Relaxed structures: Fm-3m CaSe(100) on F-43m GaAs(100)

2 cells of CaSe(100) on 2 of GaAs(100), with [010] along [001]; the film is strained by −4.6% and −4.6% in the plane and +1.4% along its normal. The learned potential PET-MAD placed the film on the substrate, for up to three pairs of terminations. DFT then relaxed up to 6 Å on each side of the interface, with the rest of the substrate held and the rest of the film rigid, and the same atoms of each slab alone.

The interface (16 As, 14 Ca, 16 Ga and 14 Se atoms), relaxed in r2SCAN+rVV10:
60
Lattice="3.9949 3.9949 0 -3.9949 3.9949 0 0 0 56" pbc="T T F"
Ga -3.994 3.994 7.478
As -0.006 2.286 7.573
As -0.003 5.702 7.573
Ga 1.994 1.995 9.08
Ga 1.993 5.991 9.079
As -2 3.992 10.528
As 1.999 3.991 10.527
Ga 0 0 11.935
Ga 0 3.995 11.935
As 0 1.998 13.348
As 0 5.992 13.348
Ga -1.998 1.998 14.76
Ga 1.998 1.998 14.76
As -1.998 3.995 16.173
As 1.997 3.995 16.173
Ga 0 0 17.585
Ga 0 3.995 17.585
As 0 1.998 18.998
As 0 5.992 18.998
Ga -1.998 1.998 20.41
Ga 1.998 1.998 20.41
As -1.998 3.995 21.822
As 1.997 3.995 21.822
Ga 0 0.012 23.236
Ga 0 3.991 23.225
As -0.002 2.01 24.649
As -0.002 5.989 24.627
Ga -1.983 5.977 26.059
Ga 1.978 5.977 26.058
As -2.268 3.995 27.512
As 2.262 3.995 27.511
Ga -0.003 3.823 28.085
Se -0.002 2.303 30.382
Ca -2.108 4.193 30.529
Ca 2.104 4.193 30.528
Se -0.002 6.083 30.525
Ca -0.001 2.246 33.49
Se -2.031 4.209 33.508
Se 2.03 4.209 33.507
Ca -0.001 6.173 33.477
Se 0 2.212 36.493
Ca -1.997 4.21 36.493
Ca 1.998 4.21 36.493
Se 0 6.207 36.493
Ca 0 2.212 39.495
Se -1.997 4.21 39.495
Se 1.998 4.21 39.495
Ca 0 6.207 39.495
Se 0 2.212 42.496
Ca -1.997 4.21 42.496
Ca 1.998 4.21 42.496
Se 0 6.207 42.496
Ca 0 2.212 45.511
Se -1.998 4.21 45.469
Se 1.997 4.21 45.469
Ca 0.001 6.207 45.511
Ca -1.996 4.21 48.405
Ca 1.999 4.21 48.405
Se 0.002 2.212 48.54
Se 0.002 6.207 48.54

The strained slab of Fm-3m CaSe(100) alone (14 Ca and 14 Se atoms), relaxed in r2SCAN+rVV10:
28
Lattice="3.9949 3.9949 0 -3.9949 3.9949 0 0 0 32" pbc="T T F"
Se 0.003 2.217 6.959
Se 0.003 6.212 6.959
Ca -1.995 4.215 7.091
Ca 2 4.215 7.091
Ca 0.002 2.217 9.978
Se -1.995 4.215 10.024
Se 2 4.215 10.024
Ca 0.002 6.212 9.978
Se 0.004 2.218 12.995
Ca -1.994 4.216 12.995
Ca 2.001 4.216 12.995
Se 0.004 6.213 12.995
Ca 0.004 2.218 15.996
Se -1.994 4.216 15.996
Se 2.001 4.216 15.996
Ca 0.004 6.213 15.996
Se 0.004 2.218 18.997
Ca -1.994 4.216 18.997
Ca 2.001 4.216 18.997
Se 0.004 6.213 18.997
Ca 0.004 2.219 22.012
Se -1.994 4.216 21.971
Se 2.001 4.216 21.971
Ca 0.004 6.214 22.012
Ca -1.992 4.216 24.907
Ca 2.003 4.216 24.907
Se 0.006 2.218 25.041
Se 0.006 6.213 25.041

The interface (16 As, 14 Ca, 16 Ga and 14 Se atoms), relaxed in r2SCAN+rVV10:
60
Lattice="3.9949 3.9949 0 -3.9949 3.9949 0 0 0 57.6" pbc="T T F"
As 0.002 5.972 6.833
Ga -1.498 5.989 8.618
Ga 1.494 5.989 8.625
As -1.999 3.994 9.945
As 1.998 3.991 9.946
Ga 0 0.022 11.378
Ga -0.001 3.974 11.377
As 0 1.998 12.793
As 0 5.992 12.793
Ga -1.998 1.998 14.205
Ga 1.998 1.998 14.205
As -1.998 3.995 15.618
As 1.997 3.995 15.618
Ga 0 0 17.03
Ga 0 3.995 17.03
As 0 1.998 18.443
As 0 5.992 18.443
Ga -1.998 1.998 19.855
Ga 1.998 1.998 19.855
As -1.998 3.995 21.267
As 1.997 3.995 21.267
Ga 0 0 22.68
Ga 0 3.995 22.68
As -0.005 1.998 24.096
As -0.001 5.992 24.084
Ga -1.985 5.991 25.501
Ga 1.978 5.992 25.51
As -2 3.999 26.934
As 1.995 3.989 26.934
Ga -0.003 0.521 28.259
Ga -0.002 3.469 28.257
As -0.046 1.996 30.096
Ca 1.907 2.01 32.728
Se -0.067 4.045 32.692
Se 3.928 3.971 32.698
Ca 1.955 6.006 32.73
Se 1.924 2.013 35.7
Ca -0.067 4.016 35.695
Ca 3.928 4.004 35.697
Se 1.937 6.008 35.699
Ca 1.931 2.013 38.694
Se -0.067 4.01 38.694
Se 3.928 4.01 38.694
Ca 1.931 6.008 38.694
Se 1.931 2.013 41.695
Ca -0.067 4.01 41.695
Ca 3.928 4.01 41.695
Se 1.931 6.008 41.695
Ca 1.931 2.013 44.697
Se -0.067 4.01 44.697
Se 3.928 4.01 44.697
Ca 1.931 6.008 44.697
Se 1.93 2.013 47.67
Ca -0.067 4.01 47.711
Ca 3.929 4.01 47.711
Se 1.931 6.008 47.67
Ca 1.932 2.013 50.606
Ca 1.932 6.008 50.606
Se -0.065 4.01 50.741
Se 3.93 4.01 50.741
